Relaxed structures: Pm-3m TmTl(110) on Fm-3m Rb2Te(110)

8 cells of TmTl(110) on 3 of Rb2Te(110), with [1-10] along [1-1-2]; the film is strained by −0.9% and −0.9% in the plane and +1.0% along its normal. The learned potential PET-MAD placed the film on the substrate, for up to three pairs of terminations. DFT then relaxed up to 6 Å on each side of the interface, with the rest of the substrate held and the rest of the film rigid, and the same atoms of each slab alone.

The interface (36 Rb, 18 Te, 40 Tl and 40 Tm atoms), relaxed in r2SCAN+rVV10:
134
Lattice="6.0023 8.4885 0 -12.0045 8.4885 0 0 0 43.2" pbc="T T F"
Rb -0.005 2.265 6.943
Rb -6.009 6.221 6.944
Rb -0.007 6.221 6.944
Rb -6.007 10.753 6.943
Rb -0.005 10.753 6.943
Rb -6.009 14.709 6.944
Te -3.01 4.243 7.073
Te 2.992 4.243 7.073
Te -3.01 12.732 7.073
Te -6.011 8.488 9.84
Te -0.008 8.488 9.84
Te 5.994 8.488 9.84
Rb -9.005 6.378 9.963
Rb -3.003 6.378 9.963
Rb 2.999 6.378 9.963
Rb -9.007 10.596 9.966
Rb -3.005 10.596 9.966
Rb 2.998 10.596 9.966
Rb 0 2.122 12.918
Te -3.001 4.244 12.918
Te 3.001 4.244 12.918
Rb -6.002 6.366 12.918
Rb 0 6.366 12.918
Rb -6.002 10.611 12.918
Rb 0 10.611 12.918
Te -3.001 12.733 12.918
Rb -6.002 14.855 12.918
Te 0 0 15.92
Rb -3.001 2.122 15.92
Rb -9.003 6.366 15.92
Rb -3.001 6.366 15.92
Rb 3.001 6.366 15.92
Te -6.002 8.489 15.92
Te 0 8.489 15.92
Rb -9.003 10.611 15.92
Rb -3.001 10.611 15.92
Rb -6.056 10.801 18.608
Rb 0.078 2.366 18.784
Te -3 4.288 18.888
Te 3.095 4.436 18.872
Te -3.064 12.644 18.899
Rb -5.88 15.039 18.937
Rb 0.03 6.455 19.027
Rb -6.069 6.274 19.086
Rb -0.017 10.662 19.099
Te -11.635 8.928 21.702
Rb -8.511 10.659 21.696
Rb -3.596 10.251 21.829
Rb 3.354 6.631 21.863
Rb -2.913 2.174 22.008
Rb -2.611 6.178 21.968
Rb -3.432 14.492 22.048
Te -0.152 8.835 22.427
Te -6.102 7.323 22.634
Tm -11.077 9.794 24.575
Tl 1.319 4.545 24.76
Tm -4.991 5.811 25.147
Tm 1.069 7.695 25.064
Tm -1.543 10.057 25.113
Tl -8.031 11.115 25.114
Tm -7.747 8.031 25.172
Tl 3.964 8.95 25.156
Tl -1.997 13.114 25.239
Tl -4.54 9.152 25.313
Tl 1.407 11.236 25.307
Tl -4.743 15.29 25.268
Tl -1.986 6.731 25.394
Tm -4.978 12.159 25.388
Tm -1.617 3.681 25.475
Tm -7.821 14.303 25.484
Tl -0.247 8.992 27.837
Tl -9.33 9.062 27.753
Tl -3.25 11.092 27.813
Tm -9.328 12.205 27.837
Tl -0.164 2.612 27.889
Tl -3.289 4.805 27.894
Tm -0.214 5.822 27.921
Tl -6.297 6.91 27.875
Tl 2.67 6.944 27.896
Tm -6.325 10.076 27.905
Tm -0.287 12.194 27.929
Tm -6.265 16.505 27.883
Tm -3.279 7.97 27.988
Tm 2.73 10.075 27.967
Tl -6.293 13.275 28.038
Tm -3.255 14.344 27.967
Tm -1.771 3.727 30.542
Tl 1.23 4.788 30.542
Tm -4.773 5.849 30.542
Tl -1.772 6.91 30.542
Tm -7.774 7.971 30.542
Tm 1.23 7.971 30.542
Tl -4.773 9.032 30.542
Tl 4.231 9.032 30.542
Tm -10.775 10.093 30.542
Tm -1.772 10.093 30.542
Tl -7.774 11.154 30.542
Tl 1.23 11.154 30.542
Tm -4.773 12.215 30.542
Tl -1.772 13.276 30.542
Tm -7.774 14.337 30.542
Tl -4.773 15.398 30.542
Tm -0.27 5.855 33.242
Tm -3.271 7.977 33.242
Tm -6.272 10.099 33.242
Tm 2.732 10.099 33.242
Tm -9.273 12.221 33.242
Tm -0.269 12.221 33.242
Tm -3.271 14.343 33.242
Tm -6.272 16.465 33.242
Tl -0.267 2.676 33.267
Tl -3.268 4.798 33.267
Tl -6.269 6.92 33.267
Tl 2.734 6.92 33.267
Tl -9.27 9.043 33.267
Tl -0.267 9.043 33.267
Tl -3.268 11.165 33.267
Tl -6.269 13.287 33.267
Tm -1.772 3.735 35.998
Tm -4.773 5.857 35.998
Tm -7.774 7.979 35.998
Tm 1.229 7.979 35.998
Tm -10.775 10.101 35.998
Tm -1.772 10.101 35.998
Tm -4.773 12.223 35.998
Tm -7.774 14.345 35.998
Tl 1.23 4.793 36.09
Tl -1.771 6.915 36.09
Tl -4.772 9.037 36.09
Tl 4.231 9.037 36.09
Tl -7.773 11.16 36.09
Tl 1.23 11.16 36.09
Tl -1.771 13.282 36.09
Tl -4.772 15.404 36.09

The strained slab of Pm-3m TmTl(110) alone (40 Tl and 40 Tm atoms), relaxed in r2SCAN+rVV10:
80
Lattice="6.0023 8.4885 0 -12.0045 8.4885 0 0 0 25.6" pbc="T T F"
Tl 1.232 4.725 7.459
Tl -1.784 6.857 7.455
Tl -4.77 8.97 7.46
Tl 4.218 8.979 7.454
Tl -7.787 11.101 7.455
Tl 1.232 11.092 7.46
Tl -1.784 13.223 7.454
Tl -4.77 15.336 7.461
Tm -1.745 3.716 7.585
Tm -4.766 5.81 7.587
Tm 1.236 7.931 7.586
Tm -7.747 7.96 7.586
Tm -10.769 10.054 7.587
Tm -1.745 10.082 7.585
Tm -4.766 12.176 7.586
Tm -7.748 14.326 7.586
Tl -0.162 2.756 10.201
Tl -3.174 4.887 10.202
Tm -0.169 5.938 10.229
Tl -6.164 7 10.201
Tl 2.829 7.009 10.202
Tm -3.163 8.071 10.215
Tl -9.176 9.132 10.202
Tl -0.162 9.122 10.201
Tm -6.171 10.182 10.229
Tm 2.84 10.193 10.215
Tl -3.174 11.254 10.202
Tm -9.165 12.316 10.215
Tm -0.169 12.304 10.229
Tl -6.164 13.366 10.201
Tm -3.163 14.438 10.215
Tm -6.171 16.548 10.229
Tm -1.643 3.855 12.846
Tl 1.359 4.916 12.846
Tm -4.644 5.977 12.846
Tl -1.643 7.038 12.846
Tm -7.645 8.1 12.846
Tm 1.359 8.1 12.846
Tl -4.644 9.161 12.846
Tl 4.36 9.161 12.846
Tm -10.646 10.222 12.846
Tm -1.643 10.222 12.846
Tl -7.645 11.283 12.846
Tl 1.359 11.283 12.846
Tm -4.644 12.344 12.846
Tl -1.643 13.405 12.846
Tm -7.645 14.466 12.846
Tl -4.644 15.527 12.846
Tm -0.14 5.984 15.546
Tm -3.142 8.106 15.546
Tm -6.143 10.228 15.546
Tm 2.861 10.228 15.546
Tm -9.144 12.35 15.546
Tm -0.141 12.35 15.546
Tm -3.142 14.472 15.546
Tm -6.143 16.594 15.546
Tl -0.138 2.805 15.571
Tl -3.139 4.927 15.571
Tl -6.14 7.049 15.571
Tl 2.863 7.049 15.571
Tl -9.141 9.171 15.571
Tl -0.138 9.171 15.571
Tl -3.139 11.293 15.571
Tl -6.14 13.415 15.571
Tm -1.643 3.863 18.302
Tm -4.644 5.986 18.302
Tm -7.645 8.108 18.302
Tm 1.358 8.108 18.302
Tm -10.646 10.23 18.302
Tm -1.643 10.23 18.302
Tm -4.644 12.352 18.302
Tm -7.645 14.474 18.302
Tl 1.359 4.922 18.394
Tl -1.642 7.044 18.394
Tl -4.643 9.166 18.394
Tl 4.36 9.166 18.394
Tl -7.644 11.288 18.394
Tl 1.359 11.288 18.394
Tl -1.642 13.41 18.394
Tl -4.643 15.533 18.394
